Relaxed surfaces of Tc2GeSiGaAl (P4mm)

Miller indices refer to the conventional cell with roughly a = 3.2 Å, c = 8.1 Å. A slab's termination, or an adsorbate's site, needn't be the most stable one. Unless it was free, the lattice is the bulk crystal's, which may come from another functional.

A (001) slab (2 Al, 2 Ga, 2 Ge, 2 Si and 4 Tc atoms), relaxed in r2SCAN with the first 4 atoms held:
12
Lattice="3.1962 0 0 0 3.1962 0 0 0 29.2809" pbc="T T F"
Tc 1.598 1.598 12.471
Ga 0 0 13.944
Al 1.598 1.598 15.337
Tc 0 0 16.764
Al 1.598 1.598 7.283
Tc 0 0 8.641
Ge 1.598 1.598 9.888
Si 0 0 11.319
Ge 1.598 1.598 17.989
Si 0 0 19.423
Tc 1.598 1.598 20.554
Ga 0 0 22.05

A (110) slab (5 Al, 5 Ga, 5 Ge, 5 Si and 10 Tc atoms), relaxed in r2SCAN:
30
Lattice="4.5201 0 0 0 8.1165 0 0 0 23.4801" pbc="T T F"
Ga 0 5.308 7.107
Ge 2.26 1.212 7.156
Tc 0 0.016 7.279
Si 0 2.688 7.291
Tc 2.26 3.826 7.336
Al 2.26 6.641 7.264
Al 0 6.693 9.445
Tc 2.26 0.013 9.485
Ge 0 1.225 9.478
Si 2.26 2.659 9.466
Tc 0 3.818 9.511
Ga 2.26 5.278 9.501
Ge 2.26 1.234 11.74
Si 0 2.671 11.74
Tc 2.26 3.827 11.74
Ga 0 5.32 11.74
Al 2.26 6.693 11.74
Tc 0 8.108 11.74
Tc 2.26 0.013 13.995
Ge 0 1.225 14.002
Si 2.26 2.659 14.014
Tc 0 3.818 13.969
Ga 2.26 5.278 13.979
Al 0 6.693 14.035
Tc 2.26 3.826 16.145
Tc 0 0.016 16.201
Si 0 2.688 16.189
Al 2.26 6.641 16.216
Ge 2.26 1.212 16.324
Ga 0 5.308 16.373

A (102) slab (5 Al, 5 Ga, 5 Ge, 5 Si and 10 Tc atoms), relaxed in r2SCAN with the first 12 atoms held:
30
Lattice="3.1962 0 0 0 10.3315 0 0 0 26.6356" pbc="T T F"
Ga 0 2.183 10.996
Tc 1.598 0.037 11.339
Si 0 8.475 11.883
Ge 1.598 6.348 12.242
Tc 0 4.398 12.74
Al 1.598 2.288 13.112
Ga 0 0.205 13.506
Tc 1.598 8.39 13.85
Si 0 6.498 14.394
Ge 1.598 4.371 14.753
Tc 0 2.42 15.251
Al 1.598 0.31 15.623
Ge 1.598 0.001 7.249
Tc 0 8.422 7.807
Al 1.598 6.307 8.134
Ga 0 3.948 8.368
Tc 1.598 1.991 8.891
Si 0 0.152 9.322
Ge 1.598 8.368 9.752
Tc 0 6.389 10.234
Al 1.598 4.277 10.56
Ga 0 8.544 16.04
Tc 1.598 6.412 16.347
Si 0 4.504 16.881
Ge 1.598 2.35 17.272
Tc 0 0.461 17.742
Al 1.598 8.793 18.165
Ga 0 6.537 18.576
Tc 1.598 4.402 18.772
Si 0 2.565 19.249

A (101) slab (5 Al, 5 Ga, 5 Ge, 5 Si and 10 Tc atoms), relaxed in r2SCAN with the first 10 atoms held:
30
Lattice="3.1962 0 0 0 8.7231 0 0 0 28.3534" pbc="T T F"
Si 0 0.144 12.212
Al 1.598 4.466 12.196
Ga 0 2.585 13.173
Ge 1.598 6.933 13.168
Tc 1.598 0.629 14.12
Tc 0 5.209 14.206
Al 1.598 3.295 15.17
Si 0 7.696 15.186
Ga 0 1.414 16.147
Ge 1.598 5.762 16.142
Ge 1.598 0.542 7.278
Ga 0 4.826 7.408
Tc 1.598 2.933 8.259
Tc 0 7.561 8.292
Si 0 1.307 9.182
Al 1.598 5.679 9.244
Ga 0 3.752 10.191
Ge 1.598 8.129 10.179
Tc 1.598 1.8 11.16
Tc 0 6.383 11.249
Tc 1.598 8.182 17.077
Tc 0 4.031 17.172
Al 1.598 2.115 18.17
Si 0 6.509 18.167
Ga 0 0.203 19.129
Ge 1.598 4.578 19.134
Tc 1.598 7.009 20.009
Tc 0 2.907 20.118
Al 1.598 1.049 20.945
Si 0 5.37 20.948
